Relaxed structures from a DFT study of CH3CHCH2 adsorbed on Ru(0001)

They can include metastable forms and reference structures, such as a clean host or a free molecule. Learned potentials proposed many of the starting structures, and made any amorphous part.

A slab (C3H6Ru64), relaxed in rev-vdW-DF2 with the first 32 atoms held:
73
Lattice="10.8425 0 0 -5.4212 9.3898 0 0 0 22.5" pbc="T T F"
Ru 0 1.565 6
Ru 2.711 1.565 6
Ru 5.421 1.565 6
Ru 8.132 1.565 6
Ru -1.355 3.912 6
Ru 1.355 3.912 6
Ru 4.066 3.912 6
Ru 6.777 3.912 6
Ru -2.711 6.26 6
Ru 0 6.26 6
Ru 2.711 6.26 6
Ru 5.421 6.26 6
Ru -4.066 8.607 6
Ru -1.355 8.607 6
Ru 1.355 8.607 6
Ru 4.066 8.607 6
Ru 1.355 0.783 8.138
Ru 4.066 0.783 8.138
Ru 6.777 0.783 8.138
Ru 9.487 0.783 8.138
Ru 0 3.13 8.138
Ru 2.711 3.13 8.138
Ru 5.421 3.13 8.138
Ru 8.132 3.13 8.138
Ru -1.355 5.477 8.138
Ru 1.355 5.477 8.138
Ru 4.066 5.477 8.138
Ru 6.777 5.477 8.138
Ru -2.711 7.825 8.138
Ru 0 7.825 8.138
Ru 2.711 7.825 8.138
Ru 5.421 7.825 8.138
Ru -1.355 3.912 10.227
Ru 0.011 1.57 10.273
Ru 2.719 1.56 10.266
Ru 5.43 1.559 10.266
Ru 8.138 1.564 10.273
Ru 1.357 3.901 10.271
Ru 4.077 3.904 10.277
Ru 6.778 3.905 10.271
Ru -2.703 6.262 10.272
Ru 0.004 6.254 10.276
Ru 2.719 6.255 10.271
Ru 5.429 6.254 10.271
Ru -4.053 8.602 10.277
Ru -1.346 8.603 10.266
Ru 1.363 8.603 10.273
Ru 4.075 8.603 10.27
Ru 9.492 0.735 12.322
Ru 1.368 0.764 12.329
Ru 4.072 0.779 12.333
Ru 6.779 0.772 12.33
Ru 2.736 3.123 12.325
Ru 5.427 3.124 12.332
Ru 1.395 5.496 12.325
Ru 4.073 5.47 12.329
Ru 6.75 5.491 12.324
Ru -2.702 7.823 12.332
Ru 0.009 7.83 12.33
Ru 2.713 7.826 12.332
Ru 5.43 7.826 12.329
Ru 0.023 3.121 12.421
Ru 8.121 3.114 12.358
Ru -1.349 5.5 12.358
C -1.286 3.86 14.034
H 8.565 3.347 14.298
H -1.366 4.963 14.323
C -0.107 3.195 14.577
H 1.068 4.991 14.929
H -0.287 2.185 14.965
H 1.893 3.473 15.36
C 0.917 3.981 15.354
H 0.594 4.106 16.404

A slab (C3H6Ru64), relaxed in rev-vdW-DF2 with the first 32 atoms held:
73
Lattice="10.8425 0 0 -5.4212 9.3898 0 0 0 22.5" pbc="T T F"
Ru 0 1.565 6
Ru 2.711 1.565 6
Ru 5.421 1.565 6
Ru 8.132 1.565 6
Ru -1.355 3.912 6
Ru 1.355 3.912 6
Ru 4.066 3.912 6
Ru 6.777 3.912 6
Ru -2.711 6.26 6
Ru 0 6.26 6
Ru 2.711 6.26 6
Ru 5.421 6.26 6
Ru -4.066 8.607 6
Ru -1.355 8.607 6
Ru 1.355 8.607 6
Ru 4.066 8.607 6
Ru 1.355 0.783 8.138
Ru 4.066 0.783 8.138
Ru 6.777 0.783 8.138
Ru 9.487 0.783 8.138
Ru 0 3.13 8.138
Ru 2.711 3.13 8.138
Ru 5.421 3.13 8.138
Ru 8.132 3.13 8.138
Ru -1.355 5.477 8.138
Ru 1.355 5.477 8.138
Ru 4.066 5.477 8.138
Ru 6.777 5.477 8.138
Ru -2.711 7.825 8.138
Ru 0 7.825 8.138
Ru 2.711 7.825 8.138
Ru 5.421 7.825 8.138
Ru -0.001 1.563 10.264
Ru 2.72 1.562 10.268
Ru 5.422 1.558 10.265
Ru 8.14 1.56 10.255
Ru -1.351 3.908 10.264
Ru 1.363 3.904 10.278
Ru 4.067 3.912 10.275
Ru 6.782 3.909 10.259
Ru -2.705 6.249 10.264
Ru 0.003 6.259 10.279
Ru 2.721 6.257 10.274
Ru 5.43 6.256 10.274
Ru -4.057 8.604 10.267
Ru -1.347 8.605 10.267
Ru 1.362 8.596 10.275
Ru 4.074 8.604 10.269
Ru 1.356 0.783 12.329
Ru 4.035 0.76 12.33
Ru 9.522 0.759 12.322
Ru 0.014 3.13 12.328
Ru 2.712 3.127 12.332
Ru -1.337 5.485 12.326
Ru 1.36 5.474 12.334
Ru 4.062 5.486 12.331
Ru 6.775 5.516 12.329
Ru -2.708 7.826 12.327
Ru -0.001 7.825 12.332
Ru 2.722 7.814 12.33
Ru 5.423 7.828 12.331
Ru 6.776 0.764 12.351
Ru 5.401 3.126 12.353
Ru 8.133 3.135 12.416
C 6.859 2.401 14.081
H 6.829 1.3 14.354
H 5.864 2.876 14.358
C 8.022 3.128 14.573
H 7.034 5.048 14.851
H 8.829 2.499 14.968
C 7.836 4.432 15.305
H -2.084 5.032 15.305
H 7.55 4.249 16.358

A slab (C3H6Ru64), relaxed in rev-vdW-DF2 with the first 32 atoms held:
73
Lattice="10.8425 0 0 -5.4212 9.3898 0 0 0 22.5" pbc="T T F"
Ru 0 1.565 6
Ru 2.711 1.565 6
Ru 5.421 1.565 6
Ru 8.132 1.565 6
Ru -1.355 3.912 6
Ru 1.355 3.912 6
Ru 4.066 3.912 6
Ru 6.777 3.912 6
Ru -2.711 6.26 6
Ru 0 6.26 6
Ru 2.711 6.26 6
Ru 5.421 6.26 6
Ru -4.066 8.607 6
Ru -1.355 8.607 6
Ru 1.355 8.607 6
Ru 4.066 8.607 6
Ru 1.355 0.783 8.138
Ru 4.066 0.783 8.138
Ru 6.777 0.783 8.138
Ru 9.487 0.783 8.138
Ru 0 3.13 8.138
Ru 2.711 3.13 8.138
Ru 5.421 3.13 8.138
Ru 8.132 3.13 8.138
Ru -1.355 5.477 8.138
Ru 1.355 5.477 8.138
Ru 4.066 5.477 8.138
Ru 6.777 5.477 8.138
Ru -2.711 7.825 8.138
Ru 0 7.825 8.138
Ru 2.711 7.825 8.138
Ru 5.421 7.825 8.138
Ru 5.431 1.563 10.25
Ru 0.012 1.561 10.268
Ru 2.715 1.561 10.272
Ru 8.134 1.562 10.267
Ru -1.348 3.905 10.276
Ru 1.352 3.908 10.275
Ru 4.081 3.91 10.257
Ru 6.78 3.909 10.267
Ru -2.709 6.257 10.275
Ru 0.013 6.258 10.274
Ru 2.718 6.254 10.271
Ru 5.43 6.254 10.264
Ru -4.057 8.608 10.267
Ru -1.355 8.59 10.266
Ru 1.36 8.607 10.268
Ru 4.074 8.604 10.265
Ru 4.079 0.744 12.348
Ru 1.338 0.77 12.33
Ru 6.803 0.772 12.324
Ru 9.494 0.78 12.328
Ru -0.013 3.125 12.332
Ru 8.141 3.133 12.327
Ru -1.352 5.476 12.332
Ru 1.348 5.488 12.328
Ru 4.072 5.512 12.323
Ru 6.787 5.478 12.329
Ru -2.715 7.812 12.328
Ru 0.011 7.805 12.327
Ru 2.711 7.826 12.324
Ru 5.425 7.834 12.326
Ru 5.396 3.114 12.447
Ru 2.698 3.165 12.351
C 4.901 1.924 14.228
H 4.192 1.023 14.285
H 3.092 3.088 14.284
C 4.235 3.208 14.297
H 5.772 1.723 14.863
H 4.216 5.259 15.04
C 4.615 4.267 15.311
H 5.707 4.356 15.393
H 4.206 4.005 16.304

A slab (C3H6Ru64), relaxed in rev-vdW-DF2 with the first 32 atoms held:
73
Lattice="10.8425 0 0 -5.4212 9.3898 0 0 0 22.5" pbc="T T F"
Ru 0 1.565 6
Ru 2.711 1.565 6
Ru 5.421 1.565 6
Ru 8.132 1.565 6
Ru -1.355 3.912 6
Ru 1.355 3.912 6
Ru 4.066 3.912 6
Ru 6.777 3.912 6
Ru -2.711 6.26 6
Ru 0 6.26 6
Ru 2.711 6.26 6
Ru 5.421 6.26 6
Ru -4.066 8.607 6
Ru -1.355 8.607 6
Ru 1.355 8.607 6
Ru 4.066 8.607 6
Ru 1.355 0.783 8.138
Ru 4.066 0.783 8.138
Ru 6.777 0.783 8.138
Ru 9.487 0.783 8.138
Ru 0 3.13 8.138
Ru 2.711 3.13 8.138
Ru 5.421 3.13 8.138
Ru 8.132 3.13 8.138
Ru -1.355 5.477 8.138
Ru 1.355 5.477 8.138
Ru 4.066 5.477 8.138
Ru 6.777 5.477 8.138
Ru -2.711 7.825 8.138
Ru 0 7.825 8.138
Ru 2.711 7.825 8.138
Ru 5.421 7.825 8.138
Ru 1.369 8.607 10.227
Ru 0.005 1.561 10.27
Ru 2.716 1.561 10.271
Ru 5.431 1.559 10.273
Ru 8.138 1.565 10.27
Ru -1.353 3.908 10.277
Ru 1.362 3.906 10.272
Ru 4.072 3.907 10.271
Ru 6.782 3.908 10.265
Ru -2.706 6.255 10.264
Ru 0.001 6.263 10.27
Ru 2.716 6.261 10.277
Ru 5.428 6.254 10.267
Ru -4.063 8.598 10.277
Ru -1.344 8.593 10.271
Ru 4.076 8.601 10.273
Ru 1.359 0.774 12.329
Ru 4.032 0.798 12.321
Ru 9.522 0.8 12.325
Ru -0.002 3.126 12.329
Ru 2.72 3.129 12.333
Ru 5.417 3.13 12.329
Ru 8.131 3.127 12.331
Ru 1.356 5.434 12.324
Ru -1.368 5.457 12.327
Ru 4.072 5.467 12.328
Ru 6.775 5.473 12.334
Ru -2.727 7.821 12.329
Ru 5.422 7.818 12.331
Ru 6.776 0.802 12.359
Ru -0.013 7.808 12.422
Ru 2.733 7.808 12.359
C 1.285 8.57 14.03
H 6.759 0.295 14.296
H 2.282 8.087 14.318
C 0.122 7.882 14.579
H 1.088 5.965 14.927
H -0.66 8.545 14.968
H -0.637 6.013 15.369
C 0.292 6.603 15.356
H 0.569 6.821 16.404

A slab (C3H6Ru64), relaxed in rev-vdW-DF2 with the first 32 atoms held:
73
Lattice="10.8425 0 0 -5.4212 9.3898 0 0 0 22.5" pbc="T T F"
Ru 0 1.565 6
Ru 2.711 1.565 6
Ru 5.421 1.565 6
Ru 8.132 1.565 6
Ru -1.355 3.912 6
Ru 1.355 3.912 6
Ru 4.066 3.912 6
Ru 6.777 3.912 6
Ru -2.711 6.26 6
Ru 0 6.26 6
Ru 2.711 6.26 6
Ru 5.421 6.26 6
Ru -4.066 8.607 6
Ru -1.355 8.607 6
Ru 1.355 8.607 6
Ru 4.066 8.607 6
Ru 1.355 0.783 8.138
Ru 4.066 0.783 8.138
Ru 6.777 0.783 8.138
Ru 9.487 0.783 8.138
Ru 0 3.13 8.138
Ru 2.711 3.13 8.138
Ru 5.421 3.13 8.138
Ru 8.132 3.13 8.138
Ru -1.355 5.477 8.138
Ru 1.355 5.477 8.138
Ru 4.066 5.477 8.138
Ru 6.777 5.477 8.138
Ru -2.711 7.825 8.138
Ru 0 7.825 8.138
Ru 2.711 7.825 8.138
Ru 5.421 7.825 8.138
Ru 0.01 1.563 10.265
Ru 2.715 1.564 10.268
Ru 5.426 1.562 10.266
Ru 8.139 1.56 10.265
Ru -1.344 3.909 10.269
Ru 1.364 3.905 10.251
Ru 4.071 3.902 10.257
Ru 6.782 3.909 10.27
Ru -2.704 6.249 10.274
Ru -0.002 6.268 10.266
Ru 2.717 6.258 10.273
Ru 5.432 6.265 10.274
Ru -4.061 8.606 10.275
Ru -1.344 8.605 10.276
Ru 1.367 8.599 10.267
Ru 4.072 8.6 10.268
Ru 1.361 0.774 12.33
Ru 4.069 0.773 12.325
Ru 6.785 0.774 12.327
Ru 9.484 0.778 12.328
Ru -0.017 3.109 12.325
Ru 5.453 3.112 12.321
Ru 8.139 3.128 12.324
Ru -1.371 5.478 12.327
Ru 1.322 5.482 12.349
Ru 6.797 5.477 12.327
Ru -2.707 7.823 12.333
Ru 0 7.835 12.329
Ru 2.716 7.847 12.33
Ru 5.432 7.837 12.331
Ru 2.72 3.159 12.449
Ru 4.108 5.474 12.351
C 1.936 4.183 14.226
C 3.381 4.122 14.297
H 1.506 5.247 14.286
H 3.846 5.173 14.283
H 1.328 3.528 14.862
H 5.166 3.115 15.045
C 4.109 3.271 15.317
H 3.637 2.282 15.409
H 4.09 3.766 16.305
